Relaxed surfaces of Gd3Al5O12 (Ia-3d)

Miller indices refer to the conventional cell with roughly a = 12.2 Å. A slab's termination, or an adsorbate's site, needn't be the most stable one. Unless it was free, the lattice is the bulk crystal's, which may come from another functional.

A (100) slab (40 Al, 24 Gd and 96 O atoms), relaxed in r2SCAN with the first 68 atoms held:
160
Lattice="12.1068 0 0 0 12.1068 0 0 0 27.4868" pbc="T T F"
O 8.696 1.231 11.637
O 3.411 4.823 11.637
O 9.464 7.284 11.637
O 2.643 10.876 11.637
O 4.823 2.433 11.846
O 7.284 3.62 11.846
O 1.231 8.487 11.846
O 10.876 9.673 11.846
Al 1.513 0 12.23
Gd 4.54 0 12.23
Al 7.567 0 12.23
Gd 10.593 0 12.23
Al 3.027 3.027 12.23
Al 9.08 3.027 12.23
Gd 1.513 6.053 12.23
Al 4.54 6.053 12.23
Gd 7.567 6.053 12.23
Al 10.593 6.053 12.23
Al 3.027 9.08 12.23
Al 9.08 9.08 12.23
O 10.876 2.433 12.614
O 1.231 3.62 12.614
O 7.284 8.487 12.614
O 4.823 9.673 12.614
O 2.643 1.231 12.823
O 9.464 4.823 12.823
O 3.411 7.284 12.823
O 8.696 10.876 12.823
O 6.438 0.593 13.461
O 5.669 5.46 13.461
O 11.723 6.647 13.461
O 0.384 11.514 13.461
Al 0 3.027 13.743
Gd 6.053 3.027 13.743
Gd 0 9.08 13.743
Al 6.053 9.08 13.743
O 8.487 2.643 14.026
O 3.62 3.411 14.026
O 9.673 8.696 14.026
O 2.433 9.464 14.026
O 10.311 0.384 14.663
O 1.796 5.669 14.663
O 7.849 6.438 14.663
O 4.258 11.723 14.663
O 0.593 1.796 14.873
O 11.514 4.258 14.873
O 5.46 7.849 14.873
O 6.647 10.311 14.873
Al 0 0 15.257
Al 6.053 0 15.257
Gd 3.027 1.513 15.257
Al 9.08 1.513 15.257
Al 3.027 4.54 15.257
Gd 9.08 4.54 15.257
Al 0 6.053 15.257
Al 6.053 6.053 15.257
Gd 3.027 7.567 15.257
Al 9.08 7.567 15.257
Al 3.027 10.593 15.257
Gd 9.08 10.593 15.257
O 5.46 1.796 15.641
O 6.647 4.258 15.641
O 0.593 7.849 15.641
O 11.514 10.311 15.641
O 7.849 0.384 15.85
O 4.258 5.669 15.85
O 10.311 6.438 15.85
O 1.796 11.723 15.85
O 1.89 2.708 7.734
O 10.216 3.344 7.735
Gd 0 9.08 7.824
Al 0 3.026 7.907
O 2.201 8.707 8.034
O 9.905 9.454 8.035
O 1.635 0.1 8.613
O 10.472 5.953 8.612
O 4.263 6.421 8.647
O 7.844 11.74 8.647
Al 2.607 1.539 8.92
O 11.645 1.654 8.891
O 0.461 4.398 8.891
Al 9.5 4.515 8.921
O 6.796 7.62 8.965
O 5.312 10.541 8.965
Al 3.022 7.569 9.137
Al 9.084 10.592 9.137
Gd 9.034 1.542 9.183
Gd 3.074 4.512 9.184
Gd 8.971 7.554 9.165
Gd 3.136 10.607 9.164
Al 6.11 0.048 9.307
O 4.167 0.698 9.276
O 7.941 5.356 9.278
Al 5.998 6.005 9.307
Al 0.031 0.021 9.432
Al 12.075 6.032 9.432
O 6.746 1.776 9.552
O 5.361 4.278 9.551
O 11.732 7.843 9.559
O 0.374 10.316 9.558
O 1.801 6.383 9.728
O 10.305 11.777 9.731
O 2.392 2.633 10.384
O 9.715 3.42 10.385
O 3.598 8.678 10.412
O 8.509 9.483 10.413
Gd 6.053 9.08 10.493
Al 6.054 3.027 10.588
Gd 0 3.027 10.772
Al 0 9.08 10.752
O 5.709 6.579 11.041
O 6.399 11.581 11.041
O 0.376 0.611 11.083
O 11.73 5.442 11.082
O 9.66 2.653 16.408
O 2.437 3.416 16.412
O 8.411 8.73 16.457
O 3.693 9.444 16.504
Al 6.059 3.03 16.756
Al 0.045 9.088 16.845
Gd 6.092 9.096 16.776
Gd 12.074 3.014 16.992
O 0.394 5.407 17.02
O 5.66 11.591 17.038
O 11.629 0.521 17.051
O 6.371 6.736 17.094
O 2.587 7.131 17.615
O 3.463 1.283 17.661
O 8.579 4.858 17.726
O 10.888 8.431 17.811
O 1.357 9.68 17.876
O 7.318 2.585 17.963
O 4.835 3.514 17.993
Al 2.854 8.845 18.016
O 9.338 10.752 17.989
Al 2.87 3.008 18.085
Al 9.192 3.044 18.078
Al 9.265 8.918 18.067
Gd 4.505 5.935 18.237
Gd 7.545 0.08 18.28
Al 4.624 0.218 18.309
Al 7.545 6.134 18.341
Al 10.569 0.016 18.427
Al 1.469 5.881 18.355
Gd 10.702 6.078 18.398
Gd 1.371 12.073 18.401
O 1.349 2.255 18.57
O 10.704 3.769 18.588
O 9.356 1.288 18.755
O 2.733 4.698 18.796
O 8.61 7.451 18.837
O 4.308 8.381 19.011
O 6.633 10.028 18.987
O 3.799 11.018 19.197
O 5.741 0.965 19.468
O 6.382 5.35 19.469
O 0.36 6.412 19.517
Al 5.031 9.855 19.498
O 11.772 11.698 19.548
Gd 6.137 3.142 19.701

A (110) slab (40 Al, 24 Gd and 96 O atoms), relaxed in r2SCAN:
160
Lattice="10.4848 0 0 -3.4949 9.8852 0 0 0 32.5017" pbc="T T F"
O 0.955 0.674 7.566
O 8.167 1.163 7.911
Al 9.812 0.426 7.986
O -0.192 7.252 8.07
O 2.326 3.125 8.177
O 5.816 8.653 8.308
O 3.69 0.52 8.533
Al 2.19 1.449 8.501
Gd 7.362 3.108 8.53
O -0.959 3.513 8.655
O 2.277 5.878 8.84
Al 0.332 8.692 8.808
Gd 5.774 6.634 8.886
Al 2.975 4.323 9.14
O 4.732 4.626 9.232
O 7.554 5.273 9.215
Gd -0.024 5.497 9.188
O 2.066 8.806 9.431
O 10.006 0.793 9.777
Gd 4.309 9.772 9.944
Al 2.52 7.195 9.966
Al -0.743 2.485 10.057
O 2.097 1.379 10.397
O 8.004 2.267 10.447
O 4.217 7.441 10.373
O -0.457 8.572 10.473
Gd 4.298 0.735 10.875
O 5.544 2.704 10.909
Al 7.747 5.631 10.935
O 6.724 7.059 10.932
Gd -2.6 9.233 10.884
O 2.908 3.949 10.997
Al 4.691 4.188 10.978
O 0.237 3.327 11.188
O -1.06 5.981 11.244
O 1.451 6.649 11.215
O 6.522 0.531 11.829
Al 1.735 2.472 11.879
O 5.652 9.217 11.883
Al 7.013 2.4 12.013
Al 5.207 7.395 12.046
Al -0.038 7.452 11.984
O 7.429 4.353 12.117
O 4.833 5.478 12.164
O 0.809 0.886 12.632
O 0.867 9.011 12.677
O 3.336 1.848 12.776
O -1.651 8.077 12.832
Gd 2.576 5.51 12.945
O 8.603 2.049 13
Gd -0.852 4.37 12.994
O 3.585 7.759 12.986
Al 2.577 9.232 13.049
Al 9.597 0.579 13.051
O 1.333 3.54 13.479
O 0.42 6.339 13.523
O 6.067 2.623 13.654
O 6.143 7.21 13.685
Gd 2.589 0.003 14.092
Al 4.36 2.456 14.102
Al 7.845 7.404 14.136
Gd 6.121 4.917 14.167
O 3.976 4.109 14.571
O 8.251 5.747 14.592
O 9.322 0.067 14.726
O 2.898 9.779 14.708
Al 0.886 3.083 15.143
Gd 7.874 1.839 15.195
O -0.817 3.57 15.214
O 2.572 6.276 15.201
Al 0.871 6.774 15.171
Gd 4.343 8.006 15.193
O 4.068 1.27 15.38
O -2.341 8.588 15.413
O 1.143 1.373 15.545
O 0.582 8.482 15.551
O 7.145 3.85 16.116
O 5.095 5.992 16.1
Al 3.497 4.924 16.236
Al 1.735 9.868 16.236
Al 8.74 4.924 16.26
Al 6.978 9.867 16.26
O 1.902 3.85 16.381
O -0.147 5.992 16.396
O 5.824 8.482 16.946
O 6.386 1.373 16.951
O 9.31 1.27 17.117
O 2.901 8.588 17.083
Gd 2.632 1.839 17.302
O 4.425 3.57 17.282
O 7.814 6.276 17.295
Al 6.114 6.774 17.326
Gd -0.899 8.006 17.303
Al 6.128 3.083 17.353
O 4.079 0.067 17.771
O -2.345 9.779 17.789
O -1.267 4.109 17.925
O 3.008 5.748 17.904
Gd 0.879 4.917 18.33
Gd 7.831 0.003 18.405
Al 9.603 2.456 18.394
Al 2.603 7.404 18.36
O 0.825 2.623 18.843
O 0.9 7.21 18.811
O 6.575 3.54 19.017
O 5.662 6.339 18.973
Al 4.355 0.579 19.446
Al -2.666 9.232 19.447
O 3.361 2.049 19.496
Gd 4.391 4.37 19.503
O -1.658 7.759 19.511
Gd 7.818 5.51 19.552
O 8.578 1.848 19.721
O 3.591 8.077 19.664
O 6.109 9.011 19.819
O 6.051 0.886 19.864
O -0.41 5.478 20.333
O 2.187 4.353 20.379
Al 1.77 2.4 20.484
Al -0.035 7.395 20.45
Al 5.204 7.452 20.512
Al 6.978 2.472 20.618
O 0.41 9.217 20.613
O 1.279 0.531 20.667
O 5.479 3.326 21.308
O 4.183 5.98 21.253
O 6.694 6.65 21.281
O 8.15 3.949 21.499
Al -0.552 4.188 21.519
Gd 9.54 0.735 21.621
O 0.302 2.705 21.587
Al 2.505 5.631 21.562
O 1.481 7.059 21.564
Gd 2.642 9.233 21.613
O 2.762 2.267 22.049
O 4.785 8.572 22.024
O 7.339 1.379 22.099
O -1.025 7.441 22.123
Al 4.498 2.485 22.44
Al 7.762 7.195 22.531
Gd -0.934 9.772 22.553
O 4.764 0.793 22.719
O 7.309 8.807 23.065
O -0.511 4.626 23.265
O 2.311 5.274 23.281
Gd 5.217 5.497 23.31
Al 8.216 4.323 23.357
Gd 0.53 6.635 23.611
O 7.518 5.878 23.656
Al 5.575 8.692 23.688
O 4.283 3.513 23.842
O 8.932 0.52 23.963
Al 7.432 1.449 23.996
Gd 2.119 3.108 23.966
O 0.572 8.654 24.187
O 7.568 3.125 24.319
O 5.05 7.253 24.427
Al 4.569 0.426 24.51
O 2.925 1.164 24.585
O 6.197 0.674 24.93
